Relaxed structures from a DFT study of the aqueous equilibrium [Ti(C2H3O2)(OH)3(H2O)] + H2O ⇌ [TiO(C2H3O2)(OH)2(H2O)2]⁻ + H⁺; ligand, in any protonation state: acetate

They can include metastable forms and fragments. Learned potentials proposed many of the starting structures.

A dissolved species (2 C, 8 H, 6 O and 1 Ti atoms, singlet), relaxed in B3LYP-D4 in a continuum of water:
17
pbc="F F F"
Ti -0.304 -0.964 0.855
O -0.838 0.291 -0.845
C -0.129 1.239 -0.384
C 0.011 2.547 -1.089
O 0.493 0.999 0.706
H -0.854 2.735 -1.738
H 0.917 2.495 -1.717
H 0.146 3.362 -0.365
O -1.054 -2.406 0.022
O 1.474 -1.36 -0.495
O -1.684 -0.382 1.901
O 0.811 -1.586 2.166
H -1.55 -2.356 -0.811
H 1.263 -1.432 -1.44
H 2.206 -0.725 -0.441
H -2.614 -0.537 1.675
H 1.707 -1.92 1.999

A dissolved species (2 C, 10 H, 7 O and 1 Ti atoms, singlet), relaxed in B3LYP-D4 in a continuum of water:
20
pbc="F F F"
Ti 0.947 -0.96 0.253
O -0.091 0.78 -0.004
C -0.507 1.692 0.814
C -1.205 2.867 0.175
O -0.357 1.621 2.05
H -2.113 2.508 -0.336
H -1.475 3.624 0.921
H -0.552 3.309 -0.593
O 0.915 -0.725 2.053
O 0.585 -0.942 -1.965
O 2.615 -0.265 -0.116
O 1.311 -2.764 0.108
O -1.191 -1.659 0.231
H 0.483 0.138 2.305
H -0.03 -0.246 -2.252
H 0.239 -1.77 -2.335
H 2.965 -0.321 -1.019
H 0.679 -3.496 0.064
H -1.402 -2.427 -0.324
H -1.817 -0.964 -0.03

A dissolved species (2 C, 6 H, 5 O and 1 Ti atoms, singlet), relaxed in B3LYP-D4 in a continuum of water:
14
pbc="F F F"
Ti -1.172 -0.477 0.634
O 0.95 -0.169 0.569
C 0.85 0.39 -0.567
C 2.019 0.931 -1.314
O -0.341 0.474 -1.034
H 1.984 0.577 -2.355
H 2.961 0.639 -0.834
H 1.938 2.03 -1.335
O -1.033 -2.278 0.735
O -1.3 0.326 2.254
O -2.805 -0.202 -0.097
H -0.611 0.219 2.933
H -0.401 -2.723 1.326
H -3.041 0.264 -0.915

A dissolved species (2 C, 8 H, 6 O and 1 Ti atoms, singlet), relaxed in B3LYP-D4 in a continuum of water:
17
pbc="F F F"
Ti -0.338 -0.923 0.796
O -0.918 0.373 -0.87
C -0.169 1.292 -0.418
C -0.019 2.613 -1.096
O 0.485 1.015 0.646
H -0.877 2.817 -1.75
H 0.895 2.575 -1.712
H 0.107 3.412 -0.353
O -1.062 -2.365 -0.064
O 1.411 -1.23 -0.612
O -1.723 -0.366 1.849
O 0.758 -1.565 2.114
H -1.428 -2.33 -0.962
H 2.253 -0.831 -0.34
H 1.607 -2.165 -0.786
H -2.654 -0.469 1.594
H 1.673 -1.853 1.964

A dissolved species (2 C, 10 H, 7 O and 1 Ti atoms, singlet), relaxed in B3LYP-D4 in a continuum of water:
20
pbc="F F F"
Ti 0.541 -1.018 -0.655
O 0.134 -0.221 1.14
C -0.906 0.152 1.809
C -0.651 0.593 3.227
O -2.056 0.165 1.322
H 0.013 1.471 3.214
H -0.125 -0.207 3.77
H -1.587 0.844 3.74
O 0.264 -2.623 -0.388
O -1.509 -0.473 -1.142
O 2.412 -0.899 -0.547
O 0.642 -1.141 -2.812
O 0.672 1.418 -1.299
H 2.813 -0.024 -0.666
H 0.573 1.967 -0.504
H -0.152 -1.477 -3.262
H 0.89 -0.329 -3.285
H -1.576 0.306 -1.718
H 1.516 1.699 -1.687
H -1.908 -0.202 -0.256

A dissolved species (2 C, 8 H, 6 O and 1 Ti atoms, singlet), relaxed in B3LYP-D4 in a continuum of water:
17
pbc="F F F"
Ti -0.801 0.417 -1.257
O 0.613 0.16 0.149
C 1.201 -0.81 0.767
C 2.255 -0.416 1.766
O 0.924 -2.01 0.555
H 2.676 -1.294 2.269
H 1.816 0.271 2.506
H 3.055 0.135 1.244
O -2.634 0.552 -1.583
O -0.049 0.704 -2.693
O -0.85 2.353 -0.357
O -0.912 -1.675 -1.214
H -3.258 0.408 -0.854
H -1.776 -2.066 -1.004
H -0.241 -2.008 -0.528
H -0.31 2.501 0.437
H -1.709 2.779 -0.203

A dissolved species (2 C, 8 H, 6 O and 1 Ti atoms, singlet), relaxed in B3LYP-D4 in a continuum of water:
17
pbc="F F F"
Ti 0.795 -0.002 -1.097
O -0.907 -0.574 -0.037
C -1.19 -0.611 1.19
C -2.53 -1.095 1.639
O -0.36 -0.211 2.089
H -3.206 -0.224 1.67
H -2.473 -1.523 2.647
H -2.935 -1.82 0.921
O 1.281 -1.474 -1.67
O 1.483 0.519 0.684
O -0.246 0.844 -2.406
O 2.571 1.041 -1.751
H 2.66 1.965 -1.463
H 2.378 0.251 0.945
H -0.6 1.729 -2.221
H 0.552 0.141 1.571
H 2.727 1.044 -2.71

A dissolved species with 12 outer waters (2 C, 32 H, 18 O and 1 Ti atoms, singlet), relaxed in B3LYP-D4 in a continuum of water:
53
pbc="F F F"
Ti -0.194 0.598 1.1
O -1.07 2.26 -0.192
C -0.192 3.057 0.262
C -0.038 4.449 -0.252
O 0.586 2.593 1.162
H -0.995 4.83 -0.631
H 0.679 4.415 -1.091
H 0.372 5.109 0.524
O -1.101 -0.746 0.178
O 1.181 0.627 -0.55
O -1.458 1.009 2.345
O 1.011 -0.193 2.176
H -1.163 -0.819 -0.808
H 2.128 0.845 -0.325
H 1.23 -0.146 -1.179
H -2.273 1.522 2.112
H 1.858 -0.648 1.926
O 3.281 -1.433 1.382
H 3.798 -1.898 2.058
H 2.916 -2.136 0.779
O 3.752 1.012 0.124
H 3.761 0.18 0.645
H 3.676 1.744 0.78
O -1.352 -0.939 -2.536
H -2.138 -1.416 -2.84
H -1.507 0.019 -2.748
O -3.536 2.519 1.352
H -2.933 2.648 0.598
H -4.205 1.865 1.03
O -1.588 1.747 -2.852
H -1.452 2.031 -1.919
H -2.462 2.089 -3.095
O 1.369 -1.418 -2.259
H 1.574 -2.145 -1.622
H 0.41 -1.476 -2.453
O -0.381 -3.278 0.967
H -0.676 -2.372 0.701
H -1.025 -3.88 0.565
O 2.05 -3.178 -0.265
H 1.181 -3.333 0.186
H 2.432 -4.066 -0.458
O -5.308 0.584 0.549
H -4.717 -0.207 0.65
H -5.511 0.631 -0.397
O -3.594 -1.475 0.999
H -3.776 -2.295 0.516
H -2.685 -1.203 0.709
O 3.199 3.135 1.829
H 3.502 3.986 1.479
H 2.242 3.089 1.602
O 3.221 -5.62 -0.846
H 2.955 -6.331 -0.242
H 2.968 -5.944 -1.725

A dissolved species with 12 outer waters (2 C, 32 H, 18 O and 1 Ti atoms, singlet), relaxed in B3LYP-D4 in a continuum of water:
53
pbc="F F F"
Ti -0.797 -0.195 1.155
O -1.271 1.265 -0.422
C -0.723 2.191 0.259
C -0.689 3.601 -0.225
O -0.214 1.838 1.371
H -1.723 3.975 -0.288
H -0.267 3.623 -1.241
H -0.103 4.237 0.448
O -1.329 -1.53 0.066
O 1.118 -0.182 0.126
O -2.357 0.213 2.069
O 0.093 -0.985 2.583
H -1.444 -1.45 -0.929
H 1.798 0.484 0.444
H 1.573 -1.068 0.136
H -3.19 -0.199 1.789
H 0.947 -1.419 2.431
O -2.658 1.232 -2.756
H -3.533 1.648 -2.736
H -2.26 1.377 -1.865
O 2.925 1.592 0.901
H 3.817 1.214 0.92
H 2.757 1.915 1.825
O -2.955 2.844 2.753
H -2.745 1.909 2.527
H -3.866 2.817 3.081
O -0.261 1.829 -4.158
H -1.156 1.718 -3.776
H 0.265 1.139 -3.702
O 2.258 -2.619 0.045
H 1.494 -3.23 0.193
H 2.931 -2.858 0.701
O -1.481 -1.305 -2.589
H -0.59 -0.888 -2.71
H -2.109 -0.574 -2.768
O -0.101 -3.955 0.122
H -0.633 -3.128 0.232
H -0.437 -4.585 0.776
O 2.367 2.528 3.393
H 1.725 1.933 3.857
H 3.142 2.567 3.973
O 2.186 -2.698 -2.785
H 1.332 -3.188 -2.841
H 2.392 -2.714 -1.826
O 1.031 -0.193 -2.684
H 1.524 -1.04 -2.819
H 1.066 -0.048 -1.713
O 0.511 0.892 4.565
H 0.353 0.174 3.907
H 0.82 0.442 5.365
O -0.339 -3.93 -2.689
H -0.304 -4.089 -1.721
H -0.888 -3.125 -2.772

A dissolved species with 12 outer waters (2 C, 34 H, 19 O and 1 Ti atoms, singlet), relaxed in B3LYP-D4 in a continuum of water:
56
pbc="F F F"
Ti 0.886 0.254 0.58
O -0.336 1.681 -0.207
C -0.876 2.741 0.291
C -1.737 3.542 -0.653
O -0.718 3.098 1.478
H -2.603 2.93 -0.948
H -2.085 4.471 -0.186
H -1.17 3.768 -1.568
O 0.894 1.112 2.168
O 0.545 -0.685 -1.425
O 2.415 1.038 -0.165
O 1.54 -1.41 1.09
O -1.116 -0.593 0.916
H 0.324 1.933 2.155
H -0.138 -0.277 -2.022
H 0.346 -1.652 -1.34
H 2.827 0.596 -0.934
H 1.345 -2.23 0.597
H -1.215 -1.572 1.047
H -1.795 -0.34 0.23
O 0.326 -3.275 -0.759
H -0.409 -3.433 -0.117
H 0.399 -4.072 -1.305
O -0.358 -4.137 3.494
H -0.949 -4.14 4.263
H 0.282 -3.391 3.66
O -2.932 0.088 -0.938
H -2.39 0.31 -1.73
H -3.48 -0.665 -1.208
O -2.16 0.384 3.298
H -2.961 -0.14 3.443
H -1.797 0.06 2.44
O -1.5 -3.255 1.232
H -1.144 -3.619 2.09
H -2.426 -3.534 1.176
O 0.47 2.637 -3.547
H 0.948 2.955 -2.745
H 1.165 2.177 -4.073
O 1.927 3.474 -1.327
H 2.792 3.802 -1.611
H 2.118 2.621 -0.862
O -1.193 0.598 -3.027
H -0.624 1.399 -3.215
H -1.373 0.191 -3.888
O 2.494 1.24 -4.844
H 2.709 0.618 -4.107
H 2.179 0.676 -5.567
O -0.163 -0.173 5.096
H -0.921 0.025 4.49
H -0.566 -0.571 5.882
O 1.363 -2.075 3.768
H 1.438 -1.786 2.828
H 0.845 -1.369 4.222
O 2.972 -0.31 -2.627
H 3.503 -1.119 -2.682
H 2.083 -0.594 -2.304

A dissolved species with 12 outer waters (2 C, 34 H, 19 O and 1 Ti atoms, singlet), relaxed in B3LYP-D4 in a continuum of water:
56
pbc="F F F"
Ti 0.127 -0.122 0.348
O -1.084 1.549 0.111
C -2.059 2.011 0.82
C -2.853 3.135 0.206
O -2.327 1.584 1.964
H -3.095 2.899 -0.84
H -3.769 3.33 0.778
H -2.23 4.044 0.203
O -0.175 -0.071 2.17
O 0.143 -0.154 -1.88
O 1.652 0.87 0.21
O 0.837 -1.843 0.292
O -1.787 -1.019 -0.02
H -0.925 0.541 2.375
H -0.426 0.47 -2.401
H -0.082 -1.039 -2.206
H 1.993 1.304 -0.615
H 0.231 -2.611 0.384
H -1.824 -2.002 0.052
H -2.362 -0.703 -0.768
O -1.324 -3.548 0.731
H -1.47 -3.276 1.671
H -1.712 -4.445 0.615
O -1.567 -2.288 3.161
H -0.939 -1.586 2.872
H -2.435 -1.831 3.077
O -3.843 -0.675 2.749
H -4.335 -0.992 1.976
H -3.361 0.115 2.426
O -3.316 0.04 -1.952
H -3.667 -0.582 -2.606
H -2.713 0.631 -2.457
O 5.88 1.101 0.495
H 6.149 0.352 -0.058
H 5.104 0.766 1.022
O 4.92 3.143 -1.041
H 5.588 3.355 -1.71
H 5.31 2.404 -0.506
O -1.409 1.617 -3.232
H -0.922 2.388 -2.835
H -1.287 1.674 -4.191
O 2.57 2.203 -1.96
H 2.731 1.65 -2.739
H 3.457 2.567 -1.693
O 0.025 3.342 -1.734
H 0.951 3.039 -1.86
H -0.31 2.78 -1.002
O 3.717 0.318 1.925
H 3.612 -0.662 1.936
H 2.971 0.606 1.346
O -2.405 -6.079 0.406
H -3.187 -6.088 -0.169
H -1.788 -6.698 -0.014
O 3.075 -2.386 1.762
H 3.673 -2.902 1.201
H 2.273 -2.225 1.203

A dissolved species (2 C, 7 H, 6 O and 1 Ti atoms, charge -1, singlet), relaxed in B3LYP-D4 in a continuum of water:
16
pbc="F F F"
Ti -1.026 0.165 1.308
O 0.165 1.336 -1.744
C 0.702 0.277 -1.339
C 1.78 -0.396 -2.159
O 0.384 -0.299 -0.238
H 2.037 0.194 -3.047
H 2.675 -0.548 -1.537
H 1.425 -1.392 -2.469
O -2.213 0.478 2.701
O -1.725 -1.523 0.871
O -1.512 1.611 0.296
O 0.514 0.291 2.375
H -1.292 -1.964 0.125
H -2.291 -0.075 3.494
H -0.975 1.687 -0.542
H 1.351 0.156 1.905

A dissolved species (2 C, 9 H, 7 O and 1 Ti atoms, charge -1, singlet), relaxed in B3LYP-D4 in a continuum of water:
19
pbc="F F F"
Ti 0.855 0.664 1.186
O -0.776 0.805 -0.152
C -1.421 0.009 -0.916
C -2.498 0.614 -1.783
O -1.208 -1.233 -0.946
H -3.392 0.771 -1.158
H -2.183 1.595 -2.166
H -2.763 -0.056 -2.611
O 2.364 -0.246 1.944
O -0.202 -1.288 1.525
O 0.195 1.496 2.471
O 1.639 -0.726 -0.817
O 1.75 2.07 0.249
H -0.601 -1.532 0.649
H 2.236 -1.422 -0.504
H 2.519 -0.103 2.888
H 2.239 1.768 -0.531
H 0.822 -1.194 -1.074
H 0.425 -1.993 1.747

A dissolved species (2 C, 5 H, 5 O and 1 Ti atoms, charge -1, singlet), relaxed in B3LYP-D4 in a continuum of water:
13
pbc="F F F"
Ti 0.266 0.96 1.441
O 0.071 -0.744 0.443
C -0.225 -0.656 -0.828
C -0.354 -1.967 -1.558
O -0.386 0.44 -1.382
H -0.62 -1.809 -2.61
H -1.121 -2.583 -1.064
H 0.598 -2.516 -1.49
O 0.593 0.525 3.016
O 1.667 1.961 0.726
O -1.355 1.906 1.46
H 2.475 2.154 1.224
H -1.609 2.33 0.624

A dissolved species (2 C, 7 H, 6 O and 1 Ti atoms, charge -1, singlet), relaxed in B3LYP-D4 in a continuum of water:
16
pbc="F F F"
Ti -1.294 1.003 0.088
O 0.024 -0.6 0.31
C 1.274 -0.832 0.145
C 1.823 -2.06 0.831
O 2.025 -0.099 -0.544
H 1.241 -2.943 0.526
H 1.697 -1.947 1.92
H 2.884 -2.211 0.596
O -2.696 -0.238 0.469
O -0.91 1.872 1.457
O -2.396 2.204 -0.902
O 0.157 1.423 -1.441
H 0.329 2.352 -1.659
H -2.618 1.943 -1.809
H 1.029 0.973 -1.205
H -2.57 -0.841 1.217

A dissolved species (2 C, 7 H, 6 O and 1 Ti atoms, charge -1, singlet), relaxed in B3LYP-D4 in a continuum of water:
16
pbc="F F F"
Ti 0.238 -0.233 1.52
O 1.24 -0.673 -1.786
C 0.181 -0.02 -1.629
C -0.57 0.523 -2.823
O -0.329 0.231 -0.478
H -0.087 0.237 -3.766
H -1.605 0.15 -2.805
H -0.618 1.621 -2.751
O -1.422 -1.108 1.554
O 1.668 -1.133 0.803
O 0.277 1.637 1.712
O 0.697 -0.556 3.29
H -1.672 -1.531 2.389
H 1.694 -1.074 -0.192
H 0.086 2.135 0.902
H 0.222 -0.207 4.059

A dissolved species (2 C, 5 H, 5 O and 1 Ti atoms, charge -1, singlet), relaxed in B3LYP-D4 in a continuum of water:
13
pbc="F F F"
Ti 0.299 0.958 1.538
O 0.238 -0.749 0.528
C -0.114 -0.666 -0.73
C -0.165 -1.972 -1.478
O -0.384 0.422 -1.257
H 0.832 -2.44 -1.456
H -0.484 -1.821 -2.516
H -0.858 -2.658 -0.967
O 0.758 0.559 3.09
O 1.616 2.093 0.839
O -1.407 1.727 1.638
H 1.434 2.47 -0.037
H -1.763 2.078 0.806

A dissolved species (2 C, 7 H, 6 O and 1 Ti atoms, charge -1, singlet), relaxed in B3LYP-D4 in a continuum of water:
16
pbc="F F F"
Ti -1.145 0.026 0.872
O 2.277 -0.222 0.233
C 1.531 -0.153 -0.769
C 2.108 -0.172 -2.165
O 0.25 -0.066 -0.689
H 3.204 -0.23 -2.147
H 1.7 -1.037 -2.712
H 1.791 0.734 -2.705
O -2.43 0.086 2.222
O -1.959 -1.425 0.01
O -1.429 1.779 0.256
O 0.273 -0.246 2.029
H -2.802 -1.745 0.366
H -2.342 0.659 2.998
H -2.166 2.263 0.657
H 1.139 -0.251 1.544

A dissolved species (2 C, 7 H, 6 O and 1 Ti atoms, charge -1, singlet), relaxed in B3LYP-D4 in a continuum of water:
16
pbc="F F F"
Ti 0.096 -0.489 -1.353
O 0.318 0.382 0.541
C -0.447 0.588 1.554
C 0.201 1.244 2.751
O -1.658 0.272 1.574
H -0.524 1.415 3.557
H 0.651 2.202 2.445
H 1.018 0.602 3.117
O -0.067 -1.23 -3.056
O 1.285 -1.78 -0.683
O 0.755 1.142 -1.997
O -1.699 -0.683 -0.945
H 1.607 -2.441 -1.315
H -0.545 -2.057 -3.22
H 0.901 1.224 -2.952
H -1.894 -0.39 -0.018

A dissolved species with 12 outer waters (2 C, 31 H, 18 O and 1 Ti atoms, charge -1, singlet), relaxed in B3LYP-D4 in a continuum of water:
52
pbc="F F F"
Ti -0.547 0.534 0.479
O 0.637 1.799 -2.505
C 0.861 0.571 -2.364
C 1.715 -0.175 -3.359
O 0.394 -0.109 -1.382
H 1.91 0.426 -4.255
H 2.672 -0.424 -2.873
H 1.231 -1.124 -3.633
O -1.436 1.058 2.013
O -1.235 -1.23 0.477
O -1.184 1.936 -0.545
O 1.165 0.693 1.14
H -1.293 -1.737 -0.366
H -1.385 0.519 2.847
H -0.614 2.098 -1.34
H 1.951 0.371 0.624
O 3.359 -0.283 -0.137
H 4.105 -0.254 0.481
H 3.138 -1.242 -0.227
O 1.011 -4.268 -2.181
H 0.827 -5.137 -1.796
H 1.631 -3.835 -1.546
O -2.994 3.897 0.02
H -3.083 3.747 0.99
H -2.346 3.199 -0.249
O 0.662 -2.912 1.578
H -0.05 -2.332 1.207
H 0.231 -3.753 1.792
O -1.04 -2.4 -2.04
H -0.391 -3.141 -2.08
H -0.471 -1.602 -2.031
O -1.806 6.328 -0.403
H -2.509 6.91 -0.727
H -2.252 5.456 -0.251
O 1.599 3.345 -4.552
H 1.252 2.75 -3.843
H 0.983 3.229 -5.291
O -2.688 -2.231 2.546
H -2.205 -1.9 1.746
H -2.5 -3.181 2.577
O 1.407 -0.926 3.4
H 1.37 -0.251 2.683
H 1.239 -1.757 2.905
O -1.233 -0.549 4.212
H -0.282 -0.735 4.026
H -1.729 -1.26 3.743
O -3.01 3.15 2.705
H -2.41 2.391 2.482
H -2.472 3.74 3.255
O 2.584 -2.933 -0.326
H 1.915 -2.972 0.408
H 3.316 -3.498 -0.035

A dissolved species with 12 outer waters (2 C, 31 H, 18 O and 1 Ti atoms, charge -1, singlet), relaxed in B3LYP-D4 in a continuum of water:
52
pbc="F F F"
Ti -0.133 1.042 0.21
O 0.458 2.329 -2.955
C 1.157 1.326 -2.667
C 2.146 0.758 -3.652
O 1.075 0.734 -1.533
H 2.127 1.301 -4.603
H 3.155 0.809 -3.214
H 1.919 -0.306 -3.821
O -1.074 1.139 1.815
O -0.769 -0.657 -0.206
O -0.922 2.44 -0.676
O 1.534 1.357 1.021
H -0.375 -1.234 -0.903
H -0.857 0.463 2.499
H -0.524 2.586 -1.578
H 2.368 1.396 0.498
O -3.77 0.971 1.687
H -2.782 1.059 1.772
H -4.142 1.541 2.377
O 4.011 1.14 -0.266
H 4.7 1.144 0.415
H 3.839 0.194 -0.447
O -4.413 -1.693 1.797
H -4.236 -0.719 1.811
H -4.754 -1.899 2.68
O 2.113 -1.191 2.053
H 1.992 -0.258 1.774
H 1.296 -1.358 2.568
O 2.679 -1.383 -0.781
H 2.111 -0.64 -1.095
H 2.438 -1.484 0.164
O -0.392 -1.094 3.374
H -0.956 -1.69 2.815
H -0.619 -1.292 4.294
O 0.574 3.686 -5.336
H 0.546 3.159 -4.501
H 0.063 3.165 -5.972
O 0.31 -2.612 -1.857
H -0.035 -3.329 -1.275
H 1.218 -2.433 -1.539
O -0.872 -4.46 -0.14
H -1.241 -3.815 0.514
H -0.247 -5.002 0.363
O -3.704 2.101 -0.905
H -3.868 1.711 -0.02
H -2.733 2.253 -0.897
O 1.843 2.102 3.63
H 1.727 1.845 2.682
H 1.985 1.261 4.089
O -1.775 -2.447 1.488
H -2.74 -2.266 1.598
H -1.454 -1.749 0.851

A dissolved species with 12 outer waters (2 C, 33 H, 19 O and 1 Ti atoms, charge -1, singlet), relaxed in B3LYP-D4 in a continuum of water:
55
pbc="F F F"
Ti 0.541 1.121 -0.215
O -0.814 0.995 -1.812
C -1.663 0.19 -2.305
C -2.76 0.753 -3.169
O -1.631 -1.057 -2.08
H -3.653 0.877 -2.534
H -2.484 1.734 -3.577
H -3.016 0.053 -3.975
O 2.032 0.598 0.904
O -0.117 -0.997 0.05
O -0.539 1.79 0.88
O 1.96 -0.177 -1.901
O 1.322 2.686 -0.948
H -0.628 -1.239 -0.773
H 2.425 -0.841 -1.361
H 2.028 0.989 1.805
H 2.115 2.549 -1.506
H 1.471 -0.715 -2.571
H 0.66 -1.597 0.123
O -3.212 1.012 0.855
H -2.305 1.389 0.81
H -3.041 0.102 1.179
O 1.993 2.023 3.302
H 2.522 1.842 4.093
H 1.041 1.922 3.569
O 2.261 4.072 1.304
H 2.2 3.405 2.017
H 1.934 3.602 0.502
O 4.53 1.395 0.216
H 3.618 1.078 0.459
H 5.09 0.607 0.269
O 3.726 1.9 -2.407
H 3.152 1.103 -2.444
H 4.157 1.799 -1.527
O -2.251 -1.48 1.771
H -1.45 -1.357 1.214
H -2.706 -2.279 1.406
O 2.44 -1.95 0.364
H 2.437 -1.036 0.762
H 2.827 -2.542 1.025
O -0.675 1.765 3.594
H -0.945 0.855 3.86
H -0.712 1.764 2.605
O -3.866 -2.588 -1.899
H -3.066 -2.027 -2.056
H -3.866 -3.238 -2.617
O -1.494 -0.809 4.288
H -0.745 -1.369 4.544
H -1.78 -1.152 3.404
O -3.568 -3.602 0.627
H -3.673 -3.301 -0.312
H -3.017 -4.397 0.576
O 0.578 -1.781 -3.659
H 0.883 -2.697 -3.57
H -0.263 -1.742 -3.159

A dissolved species with 12 outer waters (2 C, 33 H, 19 O and 1 Ti atoms, charge -1, singlet), relaxed in B3LYP-D4 in a continuum of water:
55
pbc="F F F"
Ti 0.67 0.654 -0.901
O -0.96 0.222 -2.141
C -1.401 -0.731 -2.869
C -2.871 -0.695 -3.215
O -0.687 -1.688 -3.268
H -3.427 -1.104 -2.356
H -3.211 0.338 -3.372
H -3.087 -1.312 -4.097
O 2.365 0.336 -0.056
O 0.259 -1.385 -0.343
O -0.208 1.41 0.345
O 1.78 -0.724 -2.796
O 1.131 2.126 -1.976
H -0.691 -1.644 -0.21
H 2.404 -1.315 -2.32
H 2.339 0.294 0.919
H 1.614 1.977 -2.813
H 0.968 -1.249 -3.014
H 0.774 -1.802 0.389
O 1.546 -2.56 1.76
H 2.315 -3.126 1.596
H 1.888 -1.752 2.213
O -0.662 0.197 2.714
H -1.288 0.816 3.158
H -0.548 0.585 1.807
O -2.252 -2.246 0.089
H -1.99 -2.544 0.99
H -2.163 -3.014 -0.516
O -1.167 -2.523 2.637
H -1.084 -1.541 2.706
H -0.256 -2.793 2.403
O -2.358 2.98 0.979
H -1.619 2.391 0.683
H -1.916 3.845 1.131
O 1.148 3.295 1.775
H 1.255 2.931 2.667
H 0.688 2.579 1.265
O -1.782 -3.995 -2.056
H -1.081 -4.649 -1.916
H -1.355 -3.272 -2.566
O 2.04 -0.09 2.791
H 2.513 0.14 3.604
H 1.083 0.102 2.958
O 3.597 -1.824 -1.011
H 3.182 -1.033 -0.56
H 3.249 -2.591 -0.533
O 2.51 1.323 -4.403
H 3.466 1.469 -4.337
H 2.344 0.482 -3.91
O -2.542 2.051 3.554
H -2.208 2.756 4.13
H -2.533 2.442 2.641
O -0.774 5.237 1.54
H -0.974 5.622 2.407
H -0.032 4.603 1.705
